Relaxed surfaces of Zr4SiC2 (Cmcm)

Miller indices refer to the conventional cell with roughly a = 3.4 Å, b = 11.3 Å, c = 11.7 Å. A slab's termination, or an adsorbate's site, needn't be the most stable one. Unless it was free, the lattice is the bulk crystal's, which may come from another functional.

A (001) slab with C2Zr8 beyond the crystal's formula (10 C, 4 Si and 24 Zr atoms), relaxed in r2SCAN:
38
Lattice="3.4463 0 0 0 11.2387 0 0 0 32.5542" pbc="T T F"
Zr 0 6.135 7.877
Zr 1.723 8.541 9.12
Zr 0 3.293 9.169
C 0 7.192 9.734
Zr 1.723 5.664 10.563
Zr 0 11.204 10.669
C 1.723 9.774 11.075
C 0 4.114 11.181
Zr 1.723 2.68 11.652
Zr 0 8.278 11.69
Si 0 1.203 13.334
Zr 0 4.827 13.345
Si 1.723 6.874 13.36
Zr 1.723 10.425 13.369
Zr 1.723 2.644 14.97
Zr 0 8.263 15.034
C 0 4.084 15.556
C 1.723 9.704 15.591
Zr 0 0 16.277
Zr 1.723 5.619 16.277
C 1.723 1.535 16.964
C 0 7.155 16.999
Zr 0 2.976 17.521
Zr 1.723 8.594 17.584
Zr 1.723 0.814 19.185
Si 1.723 4.365 19.194
Zr 0 6.412 19.209
Si 0 10.036 19.22
Zr 0 2.96 20.864
Zr 1.723 8.559 20.902
C 0 7.125 21.374
C 1.723 1.465 21.48
Zr 0 0.035 21.885
Zr 1.723 5.575 21.991
C 0 4.047 22.82
Zr 1.723 2.697 23.434
Zr 0 7.946 23.386
Zr 0 5.104 24.677

A (001) slab with SiZr beyond the crystal's formula (4 C, 3 Si and 9 Zr atoms), relaxed in r2SCAN:
16
Lattice="3.4463 0 0 1.7231 5.6194 0 0 0 26.7028" pbc="T T F"
Si 3.446 1.184 7.621
Zr 3.446 4.806 7.669
Zr 1.723 2.623 9.122
C 3.446 4.114 9.738
Zr 3.446 0.004 10.447
C 1.723 1.554 11.133
Zr 3.446 2.983 11.691
Zr 1.723 0.821 13.351
Si 1.723 4.408 13.351
Zr 3.446 2.983 15.011
C 1.723 1.554 15.569
Zr 3.446 0.004 16.256
C 3.446 4.114 16.965
Zr 1.723 2.623 17.581
Zr 3.446 4.806 19.034
Si 3.446 1.184 19.081

A (001) slab with Zr2 beyond the crystal's formula (8 C, 4 Si and 18 Zr atoms), relaxed in r2SCAN:
30
Lattice="3.4463 0 0 0 11.2387 0 0 0 26.7028" pbc="T T F"
Zr 1.723 10.393 7.612
Si 0 1.117 7.661
Zr 0 5.112 7.872
Zr 1.723 2.675 9.054
Zr 0 8.165 9.164
C 0 4.136 9.735
C 1.723 9.63 9.666
Zr 0 11.226 10.391
Zr 1.723 5.602 10.58
C 1.723 1.524 11.061
C 0 7.177 11.197
Zr 0 2.955 11.648
Zr 1.723 8.597 11.712
Zr 1.723 0.812 13.307
Si 1.723 4.383 13.315
Zr 0 6.432 13.396
Si 0 10.003 13.388
Zr 0 2.978 14.991
Zr 1.723 8.575 15.054
C 1.723 1.557 15.506
C 0 7.143 15.642
Zr 0 11.222 16.123
Zr 1.723 5.606 16.312
C 0 4.011 17.036
C 1.723 9.756 16.968
Zr 1.723 2.546 17.539
Zr 0 8.295 17.649
Zr 1.723 10.732 18.831
Si 1.723 6.736 19.042
Zr 0 4.774 19.091

A (001) slab with SiZr4 beyond the crystal's formula (10 C, 6 Si and 24 Zr atoms), relaxed in r2SCAN:
40
Lattice="3.4463 0 0 0 11.2387 0 0 0 32.5542" pbc="T T F"
Zr 0 6.452 7.635
Si 1.723 4.531 7.824
Zr 0 3.072 9.139
Zr 1.723 8.686 9.15
C 0 7.25 9.672
Zr 1.723 5.667 10.432
Zr 0 11.186 10.718
C 0 4.123 11.106
C 1.723 9.754 11.141
Zr 1.723 2.682 11.67
Zr 0 8.253 11.697
Si 0 1.186 13.337
Zr 0 4.843 13.308
Si 1.723 6.872 13.377
Zr 1.723 10.401 13.402
Zr 1.723 2.653 14.946
Zr 0 8.251 15.057
C 0 4.096 15.52
C 1.723 9.693 15.615
Zr 0 0 16.277
Zr 1.723 5.619 16.277
C 1.723 1.546 16.939
C 0 7.143 17.035
Zr 0 2.988 17.497
Zr 1.723 8.586 17.608
Zr 1.723 0.837 19.152
Si 1.723 4.367 19.177
Zr 0 6.396 19.247
Si 0 10.053 19.217
Zr 0 2.985 20.858
Zr 1.723 8.556 20.884
C 1.723 1.485 21.413
C 0 7.116 21.448
Zr 0 0.053 21.836
Zr 1.723 5.572 22.122
C 0 3.989 22.882
Zr 1.723 2.553 23.404
Zr 0 8.167 23.415
Si 1.723 6.707 24.73
Zr 0 4.786 24.919

A (001) slab (8 C, 4 Si and 16 Zr atoms), relaxed in r2SCAN:
28
Lattice="3.4463 0 0 0 11.2387 0 0 0 26.7028" pbc="T T F"
Zr 0 4.822 7.644
Si 1.723 6.763 7.752
Zr 1.723 2.583 9.149
Zr 0 8.345 9.084
C 0 4.029 9.692
C 1.723 9.783 9.796
Zr 1.723 5.617 10.425
Zr 0 11.203 10.546
C 1.723 1.535 11.141
C 0 7.202 11.072
Zr 0 2.969 11.698
Zr 1.723 8.582 11.686
Si 1.723 4.413 13.339
Zr 0 6.447 13.307
Zr 1.723 0.827 13.396
Si 0 10.032 13.364
Zr 0 2.963 15.017
Zr 1.723 8.589 15.005
C 1.723 1.583 15.631
C 0 7.154 15.562
Zr 1.723 5.583 16.157
Zr 0 11.236 16.277
C 0 4.163 16.907
C 1.723 9.648 17.011
Zr 1.723 2.725 17.619
Zr 0 8.202 17.554
Si 0 1.144 18.951
Zr 1.723 10.442 19.059

A (001) slab with C2Zr3 beyond the crystal's formula (6 C, 2 Si and 11 Zr atoms), relaxed in r2SCAN:
19
Lattice="3.4463 0 0 1.7231 5.6194 0 0 0 29.2509" pbc="T T F"
Zr 3.446 2.943 7.52
C 1.723 1.614 8.066
Zr 3.446 0.051 8.88
C 3.446 4.097 9.423
Zr 1.723 2.683 10.068
Si 3.446 1.21 11.687
Zr 3.446 4.82 11.703
Zr 1.723 2.642 13.352
C 3.446 4.086 13.907
Zr 0 0 14.625
C 1.723 1.534 15.344
Zr 3.446 2.977 15.899
Zr 1.723 0.799 17.548
Si 1.723 4.409 17.564
Zr 3.446 2.936 19.183
C 1.723 1.523 19.827
Zr 1.723 5.568 20.371
C 3.446 4.006 21.185
Zr 1.723 2.676 21.731
